Relaxed structures from a DFT study of the gas-phase abstraction Nb((CH3)3CN)(N(CH3)2)3 + H → Nb((CH3)3CN)(CH3NCH2)(N(CH3)2)2 + H2

They can include metastable forms and fragments. Learned potentials proposed many of the starting structures.

A free molecule (10 C, 26 H, 4 N and 1 Nb atoms, doublet), relaxed in ωB97X-D3(BJ):
41
pbc="F F F"
Nb 0.429 0.032 0.502
C 0.91 1.644 2.787
H 0.667 1.893 3.825
H 1.94 1.744 2.434
N -0.095 1.453 1.866
C -1.429 1.896 2.234
H -1.464 2.996 2.339
H -1.753 1.452 3.193
H -2.148 1.598 1.457
C -1.156 -0.586 -3.094
H -0.16 -0.25 -3.422
H -1.081 -1.644 -2.802
H -1.851 -0.506 -3.946
C -1.642 0.262 -1.909
C -1.721 1.742 -2.309
H -2.041 2.353 -1.451
H -0.734 2.104 -2.636
H -2.438 1.89 -3.133
C -3.017 -0.232 -1.434
H -3.765 -0.149 -2.24
H -2.959 -1.285 -1.118
H -3.362 0.365 -0.576
N -0.7 0.126 -0.825
C -0.467 -2.952 0.755
H -1.24 -3.291 1.472
H -0.96 -2.708 -0.195
H 0.217 -3.806 0.58
N 0.248 -1.797 1.256
C 0.925 -2.055 2.516
H 1.385 -1.131 2.911
H 0.216 -2.41 3.288
H 1.722 -2.817 2.411
C 3.404 0.03 0.546
H 3.993 -0.77 0.056
H 3.108 -0.345 1.54
H 4.079 0.893 0.709
N 2.242 0.401 -0.242
C 2.6 0.868 -1.566
H 3.25 1.763 -1.513
H 1.697 1.135 -2.131
H 3.15 0.093 -2.137

The reactants' complex (10 C, 28 H, 4 N and 1 Nb atoms, doublet), relaxed in ωB97X-D3(BJ):
43
pbc="F F F"
Nb 0.339 0.435 0.515
C -3.134 -0.397 -1.107
H -3.866 -0.755 -1.85
H -3.546 0.497 -0.615
H -2.997 -1.179 -0.344
C -1.79 -0.068 -1.774
C -1.216 -1.326 -2.444
H -1.07 -2.12 -1.695
H -1.891 -1.703 -3.23
H -0.239 -1.105 -2.903
C -1.98 1.048 -2.813
H -1.021 1.296 -3.295
H -2.692 0.741 -3.596
H -2.361 1.959 -2.327
N -0.871 0.386 -0.756
C -1.788 2.051 2.127
H -2.408 1.781 1.263
H -2.315 1.742 3.051
H -1.687 3.154 2.155
N -0.495 1.406 2.027
C 0.381 1.74 3.137
H 0.56 2.829 3.205
H -0.044 1.402 4.102
H 1.363 1.248 3.022
C 2.226 0.676 -2.112
H 2.619 -0.149 -2.735
H 1.231 0.961 -2.473
H 2.913 1.534 -2.22
N 2.145 0.237 -0.737
C 3.442 0.001 -0.14
H 4.039 0.93 -0.115
H 4.001 -0.739 -0.741
H 3.322 -0.384 0.881
C 1.289 -2.514 0.532
H 0.486 -3.265 0.382
H 2.129 -3.038 1.034
H 1.63 -2.197 -0.464
N 0.829 -1.38 1.31
C 0.355 -1.818 2.613
H -0.474 -2.55 2.528
H 1.165 -2.312 3.187
H -0.012 -0.97 3.206
H 1.433 1.915 0.208
